Relaxed structures: NbSe2IBr

In NbSe2IBr, every Se atom was replaced by S or Te. Each began in the structure of NbSe2IBr, and the atoms and the lattice relaxed within its symmetry.

NbSe2IBr (P-1), relaxed in rev-vdW-DF2 (CP2K):
{"group": "P-1", "cell": {"a": 6.831, "b": 6.978, "c": 7.708, "alpha": 64.92, "beta": 88.01, "gamma": 61.15}, "sites": [["Br", "2i", 0.144, 0.2619, 0.2224], ["I", "2i", 0.0306, 0.1686, 0.7512], ["Nb", "2i", 0.2529, 0.6185, 0.999], ["Se", "2i", 0.4192, 0.678, 0.6744], ["Se", "2i", 0.4682, 0.2886, 0.8705]]}

NbS2IBr (P-1), relaxed in rVV10 (our DFT code):
{"group": "P-1", "cell": {"a": 6.698, "b": 6.882, "c": 7.643, "alpha": 114.67, "beta": 91.27, "gamma": 118.63}, "sites": [["Br", "2i", 0.4066, 0.2419, 0.7701], ["I", "2i", 0.2081, 0.1789, 0.256], ["Nb", "2i", 0.129, 0.3817, 0.9986], ["S", "2i", 0.0748, 0.6618, 0.3096], ["S", "2i", 0.2237, 0.6882, 0.8687]]}

NbS2IBr (P-1), relaxed in HSE06+D3(BJ) (our DFT code):
{"group": "P-1", "cell": {"a": 6.521, "b": 6.689, "c": 7.41, "alpha": 114.15, "beta": 91.53, "gamma": 118.63}, "sites": [["Br", "2i", 0.4064, 0.2432, 0.7706], ["I", "2i", 0.2081, 0.1768, 0.2557], ["Nb", "2i", 0.1289, 0.3811, 0.9983], ["S", "2i", 0.0755, 0.659, 0.3115], ["S", "2i", 0.2251, 0.6907, 0.8671]]}

NbTe2IBr (P-1), relaxed in rVV10 (our DFT code):
{"group": "P-1", "cell": {"a": 7.123, "b": 7.154, "c": 7.708, "alpha": 74.19, "beta": 65.19, "gamma": 62.28}, "sites": [["Br", "2i", 0.4887, 0.0963, 0.7823], ["I", "2i", 0.0725, 0.9515, 0.755], ["Nb", "2i", 0.3818, 0.7498, 0.9997], ["Te", "2i", 0.1375, 0.484, 0.1375], ["Te", "2i", 0.3731, 0.4624, 0.3479]]}

NbTe2IBr (P-1), relaxed in HSE06+D3(BJ) (our DFT code):
{"group": "P-1", "cell": {"a": 6.887, "b": 6.916, "c": 7.425, "alpha": 74.65, "beta": 65.63, "gamma": 62.19}, "sites": [["Br", "2i", 0.4882, 0.0954, 0.781], ["I", "2i", 0.0726, 0.9499, 0.7538], ["Nb", "2i", 0.3815, 0.7492, 0.9995], ["Te", "2i", 0.1336, 0.4847, 0.1392], ["Te", "2i", 0.368, 0.465, 0.3521]]}

NbTe2IBr (P-1), relaxed in rev-vdW-DF2 (CP2K):
{"group": "P-1", "cell": {"a": 7.116, "b": 7.149, "c": 7.934, "alpha": 88.69, "beta": 65.82, "gamma": 62.16}, "sites": [["Br", "2i", 0.2794, 0.1259, 0.2127], ["I", "2i", 0.1641, 0.02, 0.7609], ["Nb", "2i", 0.3792, 0.7486, 0.0011], ["Te", "2i", 0.2753, 0.462, 0.8609], ["Te", "2i", 0.2889, 0.5815, 0.3415]]}

NbS2IBr (P-1), held on the lattice of NbSe2IBr, relaxed in r2SCAN+D3(BJ) (our DFT code):
{"group": "P-1", "cell": {"a": 6.783, "b": 6.936, "c": 7.715, "alpha": 64.35, "beta": 87.27, "gamma": 61.13}, "sites": [["Br", "2i", 0.145, 0.2602, 0.2198], ["I", "2i", 0.0376, 0.1648, 0.7554], ["Nb", "2i", 0.2566, 0.6158, 0.9994], ["S", "2i", 0.4291, 0.6518, 0.7021], ["S", "2i", 0.4706, 0.3123, 0.873]]}

NbS2IBr (P-1), held on the lattice of NbSe2IBr, relaxed in rVV10 (our DFT code):
{"group": "P-1", "cell": {"a": 6.877, "b": 6.995, "c": 7.696, "alpha": 64.31, "beta": 87.86, "gamma": 61.24}, "sites": [["Br", "2i", 0.1496, 0.2555, 0.2241], ["I", "2i", 0.0346, 0.1689, 0.7506], ["Nb", "2i", 0.2567, 0.6159, 0.9992], ["S", "2i", 0.425, 0.6558, 0.6962], ["S", "2i", 0.4691, 0.3122, 0.8706]]}

NbS2IBr (P-1), held on the lattice of NbSe2IBr, relaxed in HSE06+D3(BJ) (our DFT code):
{"group": "P-1", "cell": {"a": 6.678, "b": 6.781, "c": 7.455, "alpha": 64.37, "beta": 87.44, "gamma": 61.23}, "sites": [["Br", "2i", 0.1484, 0.2541, 0.2238], ["I", "2i", 0.037, 0.1693, 0.7501], ["Nb", "2i", 0.2562, 0.6167, 0.9988], ["S", "2i", 0.429, 0.6545, 0.6933], ["S", "2i", 0.4702, 0.3095, 0.8685]]}
